Relaxed structures: Fdd2 Au2O3(110) on C2 BaTi2O5(10-1)

2 cells of Au2O3(110) on 1 of BaTi2O5(10-1), with [001] along [010]; the film is strained by +4.5% and +1.8% in the plane and −2.3% along its normal. The learned potential PET-MAD placed the film on the substrate, for up to three pairs of terminations. DFT then relaxed up to 6 Å on each side of the interface, with the rest of the substrate held and the rest of the film rigid, and the same atoms of each slab alone.

The interface (48 Au, 15 Ba, 147 O and 30 Ti atoms), relaxed in r2SCAN+rVV10:
240
Lattice="3.9172 0 0 0 17.3775 0 0 0 60.48" pbc="T T F"
O 0.073 0.146 6.799
O 2.093 15.557 7.618
O 1.999 10.411 7.72
Ti 0.028 1.39 8.045
Ti 3.818 15.978 7.975
O 1.991 1.862 8.077
O 1.991 7.493 8.272
Ba 1.997 12.821 8.282
Ti 1.998 9.161 8.884
O 3.871 0.004 9.247
O 0.033 3.143 9.225
Ba 0.021 6.356 9.442
O 0.096 14.669 9.355
O 0.037 9.169 9.513
Ti 1.982 3.021 9.724
O 0.049 11.978 9.738
O 2.007 4.58 10.76
O 1.998 10.141 10.882
Ti 0.074 10.519 10.859
Ba 1.938 16.492 10.89
O 1.97 1.849 10.971
O 2.047 13.602 11.001
Ti 3.847 13.428 11.05
O 1.989 7.333 11.154
O 0.035 11.919 12.277
O 0.065 5.65 12.365
Ti 1.854 5.734 12.352
Ti 2.014 8.616 12.438
O 0.042 9.119 12.446
O 0.014 0.026 12.456
O 0.069 14.714 12.532
Ba 3.914 2.747 12.635
O 1.989 7.284 13.643
Ti 0.032 16.192 13.676
O 1.993 10.225 13.805
O 2.002 4.535 13.923
Ba 1.969 13.223 13.923
O 1.993 16.222 14.041
O 1.989 1.785 14.203
Ti 0.032 10.255 14.17
Ba 0.003 6.37 15.255
O 0.051 11.76 15.292
Ti 2.005 0.435 15.398
Ti 1.871 3.337 15.444
O 0.022 9.047 15.407
O 0.038 17.337 15.385
O 0.059 3.386 15.479
O 0.028 14.571 15.53
O 1.987 1.675 16.769
O 2.018 12.861 16.82
O 1.981 7.199 16.892
Ti 3.829 12.91 16.854
Ti 0.046 15.811 16.901
O 1.997 16.287 16.914
O 2.009 4.486 17.007
Ba 1.961 9.876 17.044
Ti 1.99 5.991 18.129
O 0.03 14.461 18.096
O 0.035 0.025 18.258
Ba 0.01 3.023 18.376
O 0.044 11.712 18.376
O 0.035 6.021 18.494
Ti 1.99 0.055 18.622
O 0.03 8.962 18.656
O 2.009 1.56 19.745
Ba 1.961 13.547 19.707
O 1.997 7.136 19.838
Ti 0.046 7.613 19.851
Ti 3.829 10.514 19.897
O 2.018 10.563 19.932
O 1.981 16.224 19.86
O 1.987 4.371 19.982
O 0.028 8.853 21.222
O 0.059 2.66 21.273
Ti 1.871 2.709 21.307
O 0.022 14.377 21.345
Ti 2.005 5.611 21.353
O 0.038 6.087 21.367
O 0.051 11.664 21.46
Ba 0.003 17.053 21.497
O 1.989 4.261 22.549
Ti 0.032 13.168 22.582
O 1.993 7.202 22.711
O 2.002 1.512 22.829
Ba 1.969 10.2 22.829
O 1.993 13.199 22.946
Ti 0.032 7.232 23.075
O 1.989 16.139 23.109
Ba 3.848 3.332 24.167
O 0.062 8.758 24.16
O 0.023 0.346 24.329
Ti 1.833 0.314 24.314
O 0.04 5.993 24.263
O 0.057 14.303 24.342
Ti 2.025 14.8 24.335
O 0.08 11.588 24.522
O 1.996 16.062 25.645
O 2.069 9.872 25.714
Ti 3.847 9.922 25.721
O 1.838 4.17 25.835
O 1.861 1.421 25.903
Ba 2.039 6.767 25.856
Ti 0.107 12.816 25.931
O 2.058 13.322 26.024
Ti 1.756 2.905 27.017
O 0.148 8.614 27.127
O 0.06 11.428 27.077
Ba 0.025 17.207 27.148
O 3.657 2.686 27.396
O 0.125 14.314 27.392
O 0.132 5.989 27.489
Ti 2.119 14.339 27.902
Ti 0.172 7.359 28.496
Ba 1.973 10.439 28.705
O 2.062 15.999 28.675
O 1.618 2.814 28.939
O 2.123 7.348 28.949
O 2.306 13.26 29.284
Ti 3.561 2.712 29.404
O 3.686 0.774 29.612
O 0.028 9.026 29.859
O 3.487 4.481 30.061
Au 2.699 16.67 30.491
Au 2.684 7.858 30.805
O 2.603 2.489 31.217
O 2.372 11.211 31.163
Au 1.752 13.114 31.22
O 1.394 15.216 31.282
Au 2.045 4.397 31.435
O 1.38 6.434 31.47
O 3.476 17.258 32.283
Au 0.062 1.874 32.52
O 3.39 8.55 32.538
Au 3.801 10.631 32.51
O 0.447 12.591 32.726
O 0.54 3.825 32.769
Au 0.891 15.87 33.119
Au 0.857 7.157 33.263
O 2.081 14.481 33.836
O 1.317 1.355 33.935
O 2.09 5.792 33.942
O 1.207 10.15 33.879
Au 0.95 4.364 34.646
Au 0.93 13.096 34.611
O 0.513 16.37 35.069
O 0.486 7.726 35.15
Au 0.024 0.944 35.343
Au 0 9.684 35.344
O 3.496 2.991 35.387
O 3.476 11.724 35.378
O 1.506 5.062 36.429
O 1.506 13.751 36.429
Au 1.965 7.087 36.463
Au 1.965 15.776 36.463
O 2.47 0.353 36.689
O 2.47 9.042 36.689
Au 2.902 3.701 37.182
Au 2.903 12.389 37.182
O 0.175 2.297 37.885
O 3.226 6.645 37.894
O 0.175 10.986 37.885
O 3.226 15.333 37.894
Au 2.902 0.898 38.596
Au 2.902 9.587 38.596
O 2.466 4.232 39.092
O 2.466 12.921 39.092
Au 1.973 6.192 39.329
Au 1.973 14.881 39.329
O 1.513 8.219 39.352
O 1.513 16.908 39.352
O 3.465 1.571 40.411
Au 0.007 3.596 40.445
O 3.465 10.259 40.411
Au 0.007 12.284 40.445
O 0.512 5.551 40.67
O 0.512 14.239 40.67
Au 0.944 0.209 41.164
Au 0.944 8.898 41.164
O 1.268 3.153 41.876
O 2.134 7.494 41.866
O 1.268 11.842 41.876
O 2.134 16.183 41.866
Au 0.943 6.095 42.578
Au 0.943 14.784 42.578
O 0.507 0.74 43.074
O 0.507 9.429 43.074
Au 0.014 2.701 43.31
O 3.471 4.727 43.334
Au 0.014 11.39 43.31
O 3.471 13.416 43.334
Au 1.965 0.104 44.426
O 1.506 6.768 44.392
Au 1.965 8.793 44.426
O 1.506 15.457 44.392
O 2.47 2.059 44.652
O 2.47 10.748 44.652
Au 2.902 5.407 45.146
Au 2.902 14.095 45.146
O 0.175 4.003 45.848
O 0.175 12.692 45.848
O 3.226 8.35 45.857
O 3.226 17.039 45.857
Au 2.902 2.604 46.559
Au 2.902 11.292 46.559
O 2.466 5.938 47.056
O 2.466 14.626 47.056
O 1.513 1.236 47.315
Au 1.973 7.898 47.292
O 1.513 9.925 47.315
Au 1.973 16.587 47.292
O 3.465 3.276 48.374
Au 0.007 5.301 48.408
O 3.465 11.965 48.374
Au 0.007 13.99 48.408
O 0.504 7.258 48.606
O 0.504 15.947 48.606
Au 0.932 1.927 49.141
Au 0.932 10.615 49.141
O 2.107 0.505 49.853
O 1.236 4.904 49.881
O 2.107 9.194 49.853
O 1.236 13.592 49.881
Au 0.928 7.738 50.485
Au 0.928 16.427 50.485
O 0.427 2.499 51.029
O 0.427 11.187 51.029
Au 3.842 4.423 51.302
Au 3.842 13.112 51.302
O 3.501 6.474 51.438
O 3.501 15.163 51.438
Au 1.836 1.938 52.406
O 1.281 8.42 52.403
Au 1.836 10.627 52.406
O 1.281 17.108 52.403
O 2.466 3.796 52.617
O 2.466 12.485 52.617
Au 3.243 8.053 52.82
Au 3.243 16.741 52.82
O 3.123 1.141 53.661
O 3.123 9.83 53.661

The strained slab of Fdd2 Au2O3(110) alone (48 Au and 72 O atoms), relaxed in r2SCAN+rVV10:
120
Lattice="3.9172 0 0 0 17.3775 0 0 0 38.4" pbc="T T F"
O 1.151 8.51 7.386
O 1.155 17.199 7.386
Au 3.066 8.361 7.77
Au 3.071 17.05 7.769
O 2.663 2.564 8.585
O 2.663 11.252 8.585
Au 1.889 4.347 8.948
O 1.231 6.229 8.854
Au 1.889 13.034 8.948
O 1.231 14.917 8.855
O 3.571 8.605 9.754
O 3.572 17.295 9.754
Au 0.027 1.903 9.955
Au 0.027 10.591 9.956
O 0.339 3.858 10.245
O 0.339 12.546 10.245
Au 0.895 7.144 10.568
Au 0.895 15.832 10.568
O 2.053 5.767 11.348
O 2.053 14.455 11.348
O 1.293 1.444 11.398
O 1.293 10.133 11.399
Au 0.888 4.389 12.103
Au 0.888 13.078 12.102
O 0.541 7.727 12.519
O 0.541 16.416 12.519
Au 0.019 0.971 12.8
O 3.454 3.014 12.845
Au 0.02 9.659 12.8
O 3.454 11.702 12.845
O 1.496 5.072 13.88
Au 1.955 7.097 13.914
O 1.496 13.76 13.88
Au 1.955 15.785 13.914
O 2.46 0.363 14.14
O 2.46 9.051 14.14
Au 2.893 3.71 14.634
Au 2.893 12.399 14.634
O 0.165 2.306 15.336
O 3.216 6.654 15.345
O 0.165 10.995 15.336
O 3.216 15.343 15.345
Au 2.892 0.907 16.047
Au 2.892 9.596 16.047
O 2.456 4.241 16.544
O 2.456 12.93 16.544
Au 1.963 6.202 16.78
O 1.503 8.228 16.803
Au 1.963 14.89 16.78
O 1.503 16.917 16.803
O 3.455 1.58 17.862
Au 3.914 3.605 17.896
O 3.455 10.269 17.862
Au 3.914 12.294 17.896
O 0.502 5.56 18.122
O 0.502 14.249 18.122
Au 0.934 0.218 18.615
Au 0.934 8.907 18.615
O 1.258 3.163 19.327
O 2.124 7.504 19.318
O 1.258 11.851 19.327
O 2.124 16.192 19.318
Au 0.933 6.104 20.029
Au 0.933 14.793 20.029
O 0.497 0.75 20.525
O 0.497 9.438 20.525
Au 0.004 2.71 20.762
O 3.461 4.737 20.785
Au 0.004 11.399 20.762
O 3.461 13.425 20.785
O 1.496 6.777 21.844
O 1.496 15.466 21.844
Au 1.955 0.114 21.878
Au 1.955 8.802 21.878
O 2.46 2.068 22.103
O 2.46 10.757 22.103
Au 2.893 5.416 22.597
Au 2.893 14.104 22.597
O 0.165 4.012 23.299
O 3.216 8.36 23.309
O 0.165 12.701 23.299
O 3.216 17.048 23.309
Au 2.892 2.613 24.011
Au 2.892 11.302 24.011
O 2.456 5.947 24.507
O 2.456 14.636 24.507
Au 1.963 7.907 24.743
Au 1.963 16.596 24.743
O 1.503 1.245 24.767
O 1.503 9.934 24.767
O 3.455 3.286 25.825
O 3.455 11.975 25.825
Au 3.914 5.311 25.859
Au 3.914 13.999 25.859
O 0.494 7.267 26.057
O 0.494 15.956 26.057
Au 0.922 1.936 26.592
Au 0.922 10.625 26.592
O 2.098 0.514 27.305
O 1.226 4.913 27.332
O 2.098 9.203 27.305
O 1.226 13.601 27.332
Au 0.918 7.748 27.936
Au 0.918 16.436 27.936
O 0.417 2.508 28.481
O 0.417 11.197 28.481
Au 3.832 4.433 28.753
Au 3.832 13.121 28.753
O 3.491 6.483 28.889
O 3.491 15.172 28.889
Au 1.826 1.948 29.858
O 1.271 8.429 29.854
Au 1.826 10.636 29.858
O 1.271 17.118 29.854
O 2.456 3.806 30.068
O 2.456 12.494 30.068
Au 3.232 8.062 30.271
Au 3.232 16.751 30.271
O 3.113 1.15 31.112
O 3.113 9.839 31.112

The interface (48 Au, 15 Ba, 147 O and 30 Ti atoms), relaxed in r2SCAN+rVV10:
240
Lattice="3.9172 0 0 0 17.3775 0 0 0 60.48" pbc="T T F"
O 0.098 6.058 6.775
O 0.053 0.104 7.047
Ti 1.947 6.056 7.214
O 2.076 15.549 7.908
O 1.993 10.419 8.072
Ti 3.826 16.033 8.191
Ti 0.029 1.427 8.308
O 1.986 1.82 8.29
O 1.995 7.51 8.348
O 1.99 4.814 8.42
Ba 1.979 12.902 8.613
Ti 1.995 9.185 9.208
O 3.883 0.011 9.486
O 0.028 3.038 9.511
O 0.077 14.66 9.683
O 0.035 9.151 9.764
Ti 1.986 3.111 9.878
Ba 0.007 6.177 9.895
O 0.035 11.989 10.014
O 1.975 1.896 11.135
O 1.995 10.161 11.117
Ba 1.947 16.588 11.121
O 2.011 4.546 11.16
Ti 0.054 10.58 11.178
Ti 3.84 13.51 11.286
O 2.032 13.584 11.287
O 1.985 7.373 11.394
O 0.059 5.683 12.626
O 0.028 11.876 12.575
O 0.022 0.022 12.697
Ti 1.871 5.732 12.66
Ti 2.005 8.634 12.706
O 0.038 9.11 12.72
Ba 0.003 2.699 12.85
O 0.051 14.687 12.813
O 1.989 7.284 13.902
Ti 0.032 16.192 13.935
O 1.993 10.225 14.064
O 2.002 4.535 14.182
Ba 1.969 13.223 14.182
O 1.993 16.222 14.299
Ti 0.032 10.255 14.428
O 1.989 1.785 14.461
Ba 0.003 6.37 15.513
O 0.051 11.76 15.55
O 0.038 17.337 15.643
Ti 2.005 0.435 15.657
Ti 1.871 3.337 15.703
O 0.059 3.386 15.738
O 0.022 9.047 15.666
O 0.028 14.571 15.788
O 1.987 1.675 17.028
O 2.018 12.861 17.078
Ti 3.829 12.91 17.113
O 1.981 7.199 17.15
Ti 0.046 15.811 17.159
O 1.997 16.287 17.173
O 2.009 4.486 17.266
Ba 1.961 9.876 17.303
Ti 1.99 5.991 18.388
O 0.03 14.461 18.354
O 0.035 0.025 18.517
Ba 0.01 3.023 18.634
O 0.044 11.712 18.634
O 0.035 6.021 18.752
Ti 1.99 0.055 18.881
O 0.03 8.962 18.914
O 2.009 1.56 20.003
Ba 1.961 13.547 19.966
O 1.997 7.136 20.096
Ti 0.046 7.613 20.11
O 1.981 16.224 20.118
O 1.987 4.371 20.241
Ti 3.829 10.514 20.156
O 2.018 10.563 20.19
O 0.059 2.66 21.531
O 0.028 8.853 21.481
Ti 1.871 2.709 21.566
Ti 2.005 5.611 21.612
O 0.038 6.087 21.626
O 0.022 14.377 21.603
O 0.051 11.664 21.718
Ba 0.003 17.053 21.756
O 1.989 4.261 22.807
Ti 0.032 13.168 22.841
O 1.993 7.202 22.97
O 2.002 1.512 23.087
Ba 1.969 10.2 23.087
O 1.993 13.199 23.205
Ti 0.032 7.232 23.334
O 1.989 16.139 23.367
O 0.015 8.825 24.243
Ba 0.039 3.371 24.288
Ti 1.877 0.295 24.624
O 0.011 11.655 24.64
O 0.018 14.336 24.593
Ti 1.989 14.78 24.576
O 0.083 0.394 24.666
O 0.042 6.123 24.68
O 1.965 9.853 25.823
O 2.039 4.151 25.868
Ti 3.818 9.792 25.89
O 1.979 16.056 25.907
Ti 3.896 12.703 26.1
O 1.942 13.263 26.241
O 2.064 1.346 26.301
Ba 1.994 6.799 26.463
Ti 2.088 3.008 27.138
O 0.023 8.505 27.112
O 3.861 11.327 27.242
Ba 0.026 17.12 27.506
O 0.149 2.943 27.561
O 3.897 14.201 27.646
Ti 1.83 14.066 28.1
O 2.154 4.17 28.664
Ba 1.806 9.945 28.669
O 0.421 6.136 28.809
O 2.023 15.764 28.893
Ti 0.152 4.337 28.96
O 1.618 12.839 29.382
O 3.375 8.462 29.936
O 0.659 0.422 30.458
O 0.209 3.543 30.525
Au 0.616 7.098 30.57
Au 1.439 15.997 30.774
O 1.417 10.551 31.146
Au 2.158 12.411 31.251
O 2.068 5.788 31.389
O 2.7 14.399 31.355
Au 1.016 4.224 32.131
Au 3.862 0.837 32.369
O 0.406 7.871 32.41
Au 0.038 9.907 32.492
O 0.565 16.306 32.563
O 3.438 11.829 32.75
O 3.621 2.861 32.808
Au 2.901 6.517 33.175
Au 3.109 14.988 33.227
O 1.849 4.886 33.868
O 2.711 9.363 33.928
O 1.832 13.662 33.909
O 2.769 0.732 34.006
Au 3.012 12.28 34.643
Au 3.097 3.491 34.657
O 3.466 6.926 35.087
O 3.48 15.585 35.13
Au 0.061 8.889 35.345
Au 0.094 0.166 35.374
O 0.57 2.204 35.411
O 0.5 10.925 35.396
O 2.494 4.261 36.448
O 2.494 12.949 36.448
Au 2.035 6.286 36.482
Au 2.035 14.974 36.482
O 1.53 8.24 36.708
O 1.53 16.929 36.708
Au 1.098 2.899 37.201
Au 1.098 11.588 37.201
O 3.825 1.496 37.904
O 0.774 5.843 37.913
O 3.825 10.184 37.904
O 0.774 14.532 37.913
Au 1.099 0.096 38.615
Au 1.099 8.785 38.615
O 1.534 3.43 39.111
O 1.534 12.119 39.111
Au 2.028 5.391 39.348
Au 2.028 14.079 39.348
O 2.488 7.417 39.371
O 2.488 16.106 39.371
O 0.536 0.769 40.43
O 0.536 9.458 40.43
Au 0.077 2.794 40.464
Au 0.077 11.483 40.464
O 3.489 4.749 40.689
O 3.489 13.438 40.689
Au 3.057 8.096 41.183
Au 3.057 16.785 41.183
O 2.733 2.352 41.895
O 1.867 6.693 41.885
O 2.733 11.04 41.895
O 1.867 15.382 41.885
Au 3.057 5.294 42.597
Au 3.057 13.982 42.597
O 3.493 8.627 43.093
O 3.493 17.316 43.093
Au 0.069 1.899 43.329
Au 0.069 10.588 43.329
O 0.529 3.926 43.353
O 0.529 12.614 43.353
O 2.494 5.966 44.411
Au 2.035 7.991 44.445
O 2.494 14.655 44.411
Au 2.035 16.68 44.445
O 1.53 1.257 44.671
O 1.53 9.946 44.671
Au 1.098 4.605 45.165
Au 1.098 13.294 45.165
O 3.825 3.201 45.867
O 0.774 7.549 45.876
O 3.825 11.89 45.867
O 0.774 16.238 45.876
Au 1.099 1.802 46.578
Au 1.099 10.491 46.578
O 1.534 5.136 47.075
O 1.534 13.825 47.075
O 2.488 0.434 47.334
Au 2.028 7.096 47.311
O 2.488 9.123 47.334
Au 2.028 15.785 47.311
O 0.536 2.475 48.393
Au 0.077 4.5 48.427
O 0.536 11.164 48.393
Au 0.077 13.189 48.427
O 3.497 6.456 48.625
O 3.497 15.145 48.625
Au 3.068 1.125 49.16
Au 3.068 9.814 49.16
O 2.764 4.102 49.9
O 1.893 8.392 49.872
O 2.764 12.791 49.9
O 1.893 17.081 49.872
Au 3.073 6.937 50.504
Au 3.073 15.626 50.504
O 3.573 1.697 51.048
O 3.573 10.386 51.048
Au 0.159 3.622 51.321
Au 0.159 12.31 51.321
O 0.5 5.673 51.457
O 0.5 14.361 51.457
Au 2.164 1.137 52.425
O 2.719 7.618 52.422
Au 2.164 9.825 52.425
O 2.719 16.307 52.422
O 1.535 2.995 52.636
O 1.535 11.684 52.636
Au 0.758 7.251 52.839
Au 0.758 15.94 52.839
O 0.877 0.339 53.68
O 0.877 9.028 53.68

The interface (48 Au, 15 Ba, 147 O and 30 Ti atoms), relaxed in r2SCAN+rVV10:
240
Lattice="3.9172 0 0 0 17.3775 0 0 0 60.48" pbc="T T F"
O 0.03 3.427 6.923
O 0.038 12.363 6.887
Ti 1.995 12.001 7.136
O 0.03 0.455 7.417
Ba 0.008 5.756 7.572
O 1.989 10.566 7.969
Ti 0.034 2.125 8.052
O 1.995 13.441 8.328
Ba 1.982 16.753 8.59
O 1.991 2.061 8.66
O 1.995 7.57 8.829
O 1.985 4.86 8.944
Ti 0.035 13.365 8.851
Ba 0.012 9.345 9.778
O 0.053 14.831 9.848
O 0.027 12.117 10.004
O 0.035 2.97 10.078
Ti 2.007 3.447 10.106
Ti 1.905 6.406 10.218
O 0.028 0.16 10.328
O 0.045 6.39 10.287
O 1.99 4.621 11.538
O 1.984 10.168 11.521
O 2.028 15.816 11.502
Ti 0.055 1.494 11.586
O 1.996 1.895 11.617
Ti 3.81 16.001 11.554
O 2 7.479 11.825
Ba 1.963 12.906 11.823
O 0.03 0.107 12.797
Ti 1.99 9.014 12.831
O 0.035 3.047 12.96
Ba 0.01 6.046 13.077
O 0.044 14.735 13.077
O 0.035 9.044 13.195
Ti 1.99 3.078 13.324
O 0.03 11.985 13.357
O 2.009 4.583 14.446
Ba 1.961 16.57 14.409
O 1.997 10.159 14.539
O 1.981 1.869 14.561
Ti 0.046 10.636 14.553
Ti 3.829 13.537 14.599
O 2.018 13.586 14.633
O 1.987 7.394 14.684
O 0.028 11.876 15.924
O 0.022 0.022 16.046
O 0.059 5.683 15.974
Ti 1.871 5.732 16.009
Ti 2.005 8.634 16.055
O 0.038 9.11 16.068
Ba 0.003 2.699 16.198
O 0.051 14.687 16.161
O 1.989 7.284 17.25
Ti 0.032 16.192 17.284
O 1.993 10.225 17.412
O 2.002 4.535 17.53
Ba 1.969 13.223 17.53
O 1.993 16.222 17.648
O 1.989 1.785 17.81
Ti 0.032 10.255 17.777
Ba 0.003 6.37 18.862
O 0.051 11.76 18.899
Ti 2.005 0.435 19.005
O 0.022 9.047 19.014
O 0.038 17.337 18.992
Ti 1.871 3.337 19.052
O 0.059 3.386 19.086
O 0.028 14.571 19.137
O 1.987 1.675 20.376
O 2.018 12.861 20.427
O 1.981 7.199 20.499
Ti 3.829 12.91 20.461
Ti 0.046 15.811 20.508
O 1.997 16.287 20.521
O 2.009 4.486 20.614
Ba 1.961 9.876 20.651
Ti 1.99 5.991 21.736
O 0.03 14.461 21.703
O 0.035 0.025 21.865
Ba 0.01 3.023 21.983
O 0.044 11.712 21.983
O 0.035 6.021 22.101
Ti 1.99 0.055 22.229
O 0.03 8.962 22.263
Ba 1.961 13.547 23.315
O 2.009 1.56 23.352
O 1.997 7.136 23.445
Ti 0.046 7.613 23.458
O 2.003 10.542 23.489
Ti 3.829 10.514 23.504
O 1.981 16.224 23.467
O 1.987 4.343 23.7
O 0.001 8.893 24.749
O 0.125 2.613 24.927
Ti 1.883 2.814 24.887
O 0.017 11.767 24.954
O 0.006 14.408 25.036
Ti 2.005 5.666 25.116
O 0.012 6.106 25.111
Ba 0.077 16.968 25.108
Ba 1.891 10.115 26.145
O 2.024 4.251 26.267
Ti 0.013 13.195 26.308
O 2.189 1.468 26.46
O 1.94 7.067 26.461
O 1.96 13.261 26.694
Ti 3.898 7.141 26.991
O 2.116 16.289 27.147
O 3.75 8.836 27.502
O 3.875 11.508 27.632
O 0.01 14.374 27.934
Ti 2.257 0.605 27.967
Ti 2.026 14.698 28.082
Ba 0.166 3.717 28.3
O 0.028 6.206 28.44
O 0.316 0.502 28.539
Ti 3.79 10.25 28.793
O 1.72 9.672 28.93
O 2.172 2.132 29.226
O 1.867 15.275 29.786
Au 1.07 0.979 30.401
O 3.224 11.075 30.381
O 1.234 4.512 30.796
Au 1.788 9.871 30.887
Au 0.764 6.424 31.164
O 1.139 13.039 31.237
Au 0.588 14.934 31.246
O 0.304 8.466 31.329
O 3.801 16.972 31.255
O 1.98 1.686 32.092
Au 2.422 3.748 32.237
Au 2.581 12.525 32.525
O 2.931 5.667 32.577
O 3.058 14.476 32.614
O 2.156 10.454 32.727
Au 3.327 0.337 33.042
Au 3.566 9.027 33.191
O 3.66 3.236 33.682
O 0.762 7.474 33.706
O 0.668 16.417 33.799
O 3.883 12.063 33.937
Au 3.43 6.175 34.473
Au 3.481 14.963 34.512
O 3.002 0.879 34.975
O 3.048 9.529 35.06
Au 2.483 2.816 35.182
O 2.038 4.854 35.254
Au 2.582 11.528 35.289
O 2.123 13.574 35.284
O 0.114 6.903 36.318
O 0.114 15.592 36.318
Au 0.573 0.239 36.352
Au 0.573 8.928 36.352
O 1.078 2.194 36.578
O 1.078 10.883 36.578
Au 1.51 5.541 37.071
Au 1.51 14.23 37.071
O 2.7 4.138 37.773
O 1.833 8.485 37.783
O 2.7 12.827 37.773
O 1.833 17.174 37.783
Au 1.509 2.739 38.485
Au 1.509 11.427 38.485
O 1.073 6.073 38.981
O 1.073 14.761 38.981
O 0.12 1.371 39.241
Au 0.58 8.033 39.217
O 0.12 10.06 39.241
Au 0.58 16.722 39.217
O 2.072 3.411 40.299
Au 2.531 5.436 40.333
O 2.072 12.1 40.299
Au 2.531 14.125 40.333
O 3.036 7.391 40.559
O 3.036 16.08 40.559
Au 3.469 2.05 41.053
Au 3.469 10.739 41.053
O 0.741 0.646 41.755
O 3.792 4.994 41.765
O 0.741 9.335 41.755
O 3.792 13.683 41.765
Au 3.468 7.936 42.467
Au 3.468 16.625 42.467
O 3.032 2.581 42.963
O 3.032 11.27 42.963
Au 2.539 4.542 43.199
O 2.079 6.568 43.222
Au 2.539 13.23 43.199
O 2.079 15.257 43.222
Au 0.573 1.945 44.315
O 0.114 8.609 44.281
Au 0.573 10.634 44.315
O 0.114 17.297 44.281
O 1.078 3.9 44.541
O 1.078 12.588 44.541
Au 1.51 7.247 45.034
Au 1.51 15.936 45.034
O 1.833 1.502 45.746
O 2.7 5.844 45.737
O 1.833 10.191 45.746
O 2.7 14.532 45.737
Au 1.509 4.444 46.448
Au 1.509 13.133 46.448
O 1.073 7.778 46.944
O 1.073 16.467 46.944
Au 0.58 1.05 47.181
O 0.12 3.077 47.204
Au 0.58 9.739 47.181
O 0.12 11.765 47.204
O 2.072 5.117 48.263
Au 2.531 7.142 48.297
O 2.072 13.806 48.263
Au 2.531 15.831 48.297
O 3.028 0.41 48.495
O 3.028 9.099 48.495
Au 3.457 3.767 49.03
Au 3.457 12.456 49.03
O 0.715 2.346 49.742
O 0.715 11.034 49.742
O 3.761 6.744 49.769
O 3.761 15.433 49.769
Au 3.452 0.89 50.374
Au 3.452 9.579 50.374
O 2.952 4.339 50.918
O 2.952 13.028 50.918
Au 2.449 6.264 51.19
Au 2.449 14.953 51.19
O 2.108 8.315 51.326
O 2.108 17.004 51.326
O 3.806 1.572 52.291
Au 0.444 3.779 52.295
O 3.806 10.261 52.291
Au 0.444 12.468 52.295
O 1.073 5.637 52.505
O 1.073 14.326 52.505
Au 1.85 1.204 52.708
Au 1.85 9.893 52.708
O 1.731 2.982 53.55
O 1.731 11.67 53.55
